Relaxed structures: F-43m ScNiSb(110) on C2/c SrSiO3(11-1)

3 cells of ScNiSb(110) on 1 of SrSiO3(11-1), with [1-1-2] along [1-10]; the film is strained by +4.2% and −4.4% in the plane and +0.2% along its normal. The learned potential PET-MAD placed the film on the substrate, for up to three pairs of terminations. DFT then relaxed up to 6 Å on each side of the interface, with the rest of the substrate held and the rest of the film rigid, and the same atoms of each slab alone.

The interface (33 Ni, 72 O, 33 Sb, 33 Sc, 24 Si and 24 Sr atoms), relaxed in r2SCAN+rVV10:
219
Lattice="7.1017 0 0 -0.0818 10.9422 0 0 0 60.48" pbc="T T F"
O 2.866 5.192 6.703
Si 3.394 6.341 7.631
O 3.139 7.919 7.604
O 5.063 6.262 7.87
Sr 1.751 3.675 8.178
Sr 5.389 8.805 8.231
O 0.516 9.973 8.468
O 6.81 4.489 8.839
Si 6.014 5.825 9.135
O 2.726 5.9 9.154
O 0.778 1.711 9.367
Si 0.359 0.181 9.522
O 6.703 7.186 9.636
O 5.786 0.215 9.756
Sr 1.844 8.245 9.821
Sr 5.508 2.799 10.153
O 5.002 5.372 10.39
O 4.089 9.213 10.412
O 3.049 3.68 10.47
Si 3.348 5.262 10.538
Si 4.751 10.546 10.989
O 0.933 10.626 10.984
O 4.061 0.874 11.551
O 2.963 6.241 11.721
Sr 1.945 1.974 11.904
Sr 5.394 7.397 12.031
O 5.778 10.067 12.209
O 6.55 2.956 12.256
Si 0.339 10.011 12.422
O 0.718 8.472 12.493
O 6.49 5.61 13.281
Si 6.874 4.065 13.353
O 0.755 0.148 13.557
O 1.429 4.017 13.573
Sr 1.819 6.657 13.779
Sr 5.349 1.146 13.877
O 4.256 7.715 14.168
O 3.203 2.249 14.289
Si 2.445 3.549 14.814
O 6.235 3.499 14.788
O 4.216 10.338 15.221
Si 3.869 8.786 15.28
O 3.139 4.88 15.355
O 2.214 8.689 15.473
Sr 1.861 0.386 15.751
Sr 5.371 5.857 15.751
O 1.425 3.025 16.028
O 0.5 6.833 16.146
Si 6.872 2.928 16.221
O 6.525 1.375 16.28
Si 1.194 8.165 16.687
O 4.506 8.214 16.713
O 0.436 9.464 17.212
O 6.485 3.998 17.334
Sr 5.392 10.568 17.624
Sr 1.82 5.056 17.723
O 2.966 0.623 17.944
O 2.211 7.697 17.929
Si 3.867 7.649 18.149
O 4.251 6.104 18.22
O 2.921 3.267 18.979
Si 3.306 1.722 19.05
O 4.962 1.674 19.27
O 4.207 8.748 19.255
Sr 5.352 4.315 19.476
Sr 1.699 9.745 19.575
O 0.688 5.372 19.865
O 6.655 10.849 19.987
O 2.666 1.157 20.486
Si 5.978 1.206 20.512
O 0.648 7.995 20.919
Si 0.301 6.443 20.977
O 6.672 2.537 21.053
O 5.747 6.346 21.171
Sr 1.802 3.514 21.448
Sr 5.312 8.985 21.448
O 4.958 0.682 21.726
O 4.033 4.491 21.844
Si 3.303 0.585 21.919
O 2.874 9.975 21.978
Si 4.727 5.822 22.385
O 0.937 5.872 22.411
O 3.969 7.122 22.91
O 2.916 1.656 23.031
Sr 1.823 8.225 23.322
Sr 5.353 2.713 23.42
O 5.744 5.354 23.626
O 6.417 9.223 23.642
Si 0.298 5.306 23.846
O 0.682 3.761 23.918
O 6.465 0.909 24.705
Si 6.764 10.302 24.758
O 0.634 6.41 24.951
O 1.315 10.244 24.998
Sr 1.791 1.971 25.196
Sr 5.21 7.373 25.322
O 4.263 3.101 25.528
O 3.082 8.487 25.738
O 6.113 9.684 26.153
Si 2.319 9.792 26.262
Si 3.845 4.052 26.732
O 3.072 0.197 26.788
O 2.184 3.995 26.801
O 4.182 5.623 26.84
Sr 5.344 1.117 27.139
Sr 1.656 6.612 27.104
O 1.309 9.235 27.473
O 0.479 2.192 27.62
Si 6.735 9.214 27.633
O 6.368 7.665 27.737
O 4.44 3.286 28.091
Si 1.158 3.578 28.069
O 0.311 4.894 28.327
O 6.365 10.381 28.624
Sr 5.424 5.896 29.061
Sr 1.463 0.513 29.198
O 2.213 3.269 29.293
Si 3.786 2.907 29.592
O 3.837 1.331 29.928
O 4.715 3.817 30.539
Sc 3.655 0.84 32.002
Sb 3.429 6.256 32.096
Sb 5.866 9.809 32.076
Sb 1.139 2.535 32.164
Sc 5.864 4.349 32.209
Ni 3.502 3.576 32.343
Ni 5.858 7.122 32.294
Sc 1.125 8.115 32.258
Ni 1.135 10.8 32.286
Sc 0.065 0.773 34.324
Sb 4.737 2.535 34.314
Sc 2.395 4.406 34.322
Sb 0.006 6.171 34.295
Ni 2.353 7.195 34.329
Sc 4.759 8.078 34.303
Sb 2.382 9.874 34.284
Ni 4.714 10.817 34.316
Ni 0.001 3.492 34.368
Sc 1.206 8.073 36.447
Sc 3.631 0.77 36.456
Sb 1.21 2.55 36.471
Ni 3.595 3.479 36.475
Sc 5.956 4.412 36.461
Sb 3.551 6.208 36.451
Ni 5.941 7.132 36.458
Sb 5.898 9.851 36.452
Ni 1.186 10.776 36.464
Sc 0.082 0.76 38.603
Sb 4.778 2.554 38.602
Ni 0.06 3.496 38.603
Sc 2.422 4.408 38.603
Sb 0.016 6.201 38.602
Ni 2.4 7.144 38.603
Sc 4.762 8.055 38.603
Sb 2.356 9.849 38.602
Ni 4.74 10.791 38.603
Sc 3.633 0.76 40.751
Sb 1.227 2.554 40.75
Ni 3.611 3.496 40.751
Sc 5.973 4.408 40.751
Sb 3.567 6.201 40.75
Ni 5.95 7.144 40.751
Sc 1.211 8.055 40.751
Sb 5.907 9.849 40.75
Ni 1.189 10.791 40.751
Sc 0.082 0.76 42.899
Sb 4.778 2.554 42.898
Ni 0.06 3.496 42.899
Sc 2.422 4.408 42.899
Sb 0.016 6.201 42.898
Ni 2.4 7.144 42.899
Sc 4.762 8.055 42.899
Sb 2.356 9.849 42.898
Ni 4.74 10.791 42.899
Sc 3.633 0.76 45.047
Sb 1.227 2.554 45.046
Ni 3.611 3.496 45.047
Sc 5.973 4.408 45.047
Sb 3.567 6.201 45.046
Ni 5.95 7.144 45.047
Sc 1.211 8.055 45.047
Sb 5.907 9.849 45.046
Ni 1.189 10.791 45.047
Sc 0.082 0.76 47.195
Sb 4.778 2.554 47.194
Ni 0.06 3.496 47.195
Sc 2.422 4.408 47.195
Sb 0.016 6.201 47.194
Ni 2.4 7.144 47.195
Sc 4.762 8.055 47.195
Sb 2.356 9.849 47.194
Ni 4.74 10.791 47.195
Sc 3.636 0.759 49.323
Sb 1.226 2.552 49.323
Ni 3.609 3.493 49.322
Sc 5.976 4.407 49.323
Sb 3.566 6.199 49.323
Ni 5.949 7.14 49.322
Sc 1.214 8.054 49.323
Sb 5.906 9.847 49.323
Ni 1.187 10.787 49.322
Ni 0.052 3.496 51.445
Ni 2.392 7.144 51.445
Ni 4.732 10.791 51.445
Sc 0.086 0.771 51.486
Sb 4.779 2.542 51.461
Sc 2.426 4.418 51.486
Sb 0.018 6.19 51.461
Sc 4.766 8.065 51.486
Sb 2.358 9.837 51.461
Sc 3.595 0.769 53.535
Ni 3.515 3.535 53.453
Sc 5.935 4.417 53.535
Ni 5.855 7.183 53.453
Sc 1.173 8.064 53.535
Ni 1.094 10.83 53.453
Sb 1.164 2.524 53.75
Sb 3.504 6.171 53.75
Sb 5.844 9.818 53.75

The strained slab of F-43m ScNiSb(110) alone (33 Ni, 33 Sb and 33 Sc atoms), relaxed in r2SCAN+rVV10:
99
Lattice="7.1017 0 0 -0.0818 10.9422 0 0 0 35.84" pbc="T T F"
Sb 1.125 2.496 7.046
Sb 3.466 6.143 7.046
Sb 5.805 9.791 7.046
Sc 3.557 0.733 7.275
Sc 5.897 4.38 7.275
Sc 1.135 8.028 7.275
Ni 3.509 3.456 7.37
Ni 5.849 7.103 7.37
Ni 1.088 10.751 7.37
Sc 0.097 0.727 9.318
Sb 4.787 2.493 9.337
Ni 0.026 3.479 9.346
Sc 2.437 4.375 9.318
Sb 0.025 6.14 9.337
Ni 2.366 7.127 9.346
Sc 4.777 8.022 9.318
Sb 2.365 9.788 9.337
Ni 4.706 10.774 9.346
Sc 3.637 0.722 11.482
Sb 1.226 2.512 11.476
Ni 3.616 3.434 11.485
Sc 5.977 4.369 11.482
Sb 3.566 6.159 11.476
Ni 5.956 7.082 11.485
Sc 1.215 8.017 11.482
Sb 5.906 9.807 11.476
Ni 1.194 10.729 11.485
Sc 0.095 0.715 13.625
Sb 4.79 2.508 13.624
Ni 0.072 3.451 13.625
Sc 2.435 4.362 13.625
Sb 0.029 6.156 13.624
Ni 2.412 7.098 13.625
Sc 4.775 8.009 13.625
Sb 2.369 9.803 13.624
Ni 4.752 10.745 13.625
Sc 3.646 0.715 15.773
Sb 1.239 2.508 15.772
Ni 3.623 3.451 15.773
Sc 5.986 4.362 15.773
Sb 3.579 6.156 15.772
Ni 5.963 7.098 15.773
Sc 1.224 8.009 15.773
Sb 5.919 9.803 15.772
Ni 1.201 10.745 15.773
Sc 0.095 0.715 17.921
Sb 4.79 2.508 17.92
Ni 0.072 3.451 17.921
Sc 2.435 4.362 17.921
Sb 0.029 6.156 17.92
Ni 2.412 7.098 17.921
Sc 4.775 8.009 17.921
Sb 2.369 9.803 17.92
Ni 4.752 10.745 17.921
Sc 3.646 0.715 20.069
Sb 1.239 2.508 20.068
Ni 3.623 3.451 20.068
Sc 5.986 4.362 20.069
Sb 3.579 6.156 20.068
Ni 5.963 7.098 20.068
Sc 1.224 8.009 20.069
Sb 5.919 9.803 20.068
Ni 1.201 10.745 20.068
Sc 0.095 0.715 22.216
Sb 4.79 2.508 22.216
Ni 0.072 3.451 22.216
Sc 2.435 4.362 22.216
Sb 0.029 6.156 22.216
Ni 2.412 7.098 22.216
Sc 4.775 8.009 22.216
Sb 2.369 9.803 22.216
Ni 4.752 10.745 22.216
Sc 3.648 0.714 24.344
Sb 1.239 2.506 24.344
Ni 3.621 3.447 24.344
Sc 5.988 4.361 24.344
Sb 3.579 6.154 24.344
Ni 5.961 7.094 24.344
Sc 1.227 8.008 24.344
Sb 5.919 9.801 24.344
Ni 1.199 10.742 24.344
Sc 0.098 0.725 26.508
Sb 4.792 2.497 26.483
Ni 0.064 3.45 26.467
Sc 2.438 4.372 26.508
Sb 0.03 6.144 26.483
Ni 2.404 7.098 26.467
Sc 4.778 8.02 26.508
Sb 2.37 9.791 26.483
Ni 4.744 10.745 26.467
Ni 3.528 3.49 28.474
Ni 5.868 7.137 28.474
Ni 1.106 10.784 28.474
Sc 3.607 0.724 28.556
Sc 5.947 4.371 28.556
Sc 1.185 8.019 28.556
Sb 1.177 2.478 28.772
Sb 3.517 6.125 28.772
Sb 5.857 9.773 28.772
